Relaxed crystal structures

Ni3N (R-3c), relaxed in r2SCAN:
{"group": "R-3c", "cell": {"a": 4.598, "c": 12.674}, "sites": [["N", "6b", 0, 0, 0], ["Ni", "18e", 0.3341, 0, 0.25]]}

CeNi2Zn (Fm-3m), relaxed in PBEsol:
{"group": "Fm-3m", "cell": {"a": 6.283}, "sites": [["Ce", "4a", 0, 0, 0], ["Zn", "4b", 0.5, 0.5, 0.5], ["Ni", "8c", 0.25, 0.25, 0.25]]}

Ni3Sb (P63/mmc), relaxed in r2SCAN:
{"group": "P6_3/mmc", "cell": {"a": 5.234, "c": 4.236}, "sites": [["Sb", "2c", "1/3", "2/3", 0.25], ["Ni", "6h", 0.8377, 0.6754, 0.25]]}

NbNi3 (P63/mmc), relaxed in PBEsol:
{"group": "P6_3/mmc", "cell": {"a": 5.074, "c": 4.267}, "sites": [["Nb", "2c", "1/3", "2/3", 0.25], ["Ni", "6h", 0.8372, 0.6744, 0.25]]}

TiMoNi6 (P-6m2), relaxed in r2SCAN:
{"group": "P-6m2", "cell": {"a": 5.021, "c": 4.208}, "sites": [["Ti", "1c", "1/3", "2/3", 0], ["Mo", "1f", "2/3", "1/3", 0.5], ["Ni", "3j", 0.8344, 0.1656, 0], ["Ni", "3k", 0.1629, 0.8371, 0.5]]}

TiMoNi6 (P-6m2), relaxed in PBEsol:
{"group": "P-6m2", "cell": {"a": 5.006, "c": 4.19}, "sites": [["Ti", "1c", "1/3", "2/3", 0], ["Mo", "1f", "2/3", "1/3", 0.5], ["Ni", "3j", 0.8343, 0.1657, 0], ["Ni", "3k", 0.1632, 0.8368, 0.5]]}

VNi3 (P63/mmc), relaxed in r2SCAN:
{"group": "P6_3/mmc", "cell": {"a": 4.946, "c": 4.111}, "sites": [["V", "2c", "1/3", "2/3", 0.25], ["Ni", "6h", 0.8339, 0.6678, 0.25]]}

MoCoNi2 (I4/mmm), relaxed in PBEsol:
{"group": "I4/mmm", "cell": {"a": 3.49, "c": 7.444}, "sites": [["Mo", "2a", 0, 0, 0], ["Co", "2b", 0, 0, 0.5], ["Ni", "4d", 0, 0.5, 0.25]]}

NbNi6Sb (P-6m2), relaxed in r2SCAN:
{"group": "P-6m2", "cell": {"a": 5.174, "c": 4.226}, "sites": [["Nb", "1c", "1/3", "2/3", 0], ["Sb", "1f", "2/3", "1/3", 0.5], ["Ni", "3j", 0.8388, 0.1612, 0], ["Ni", "3k", 0.162, 0.838, 0.5]]}
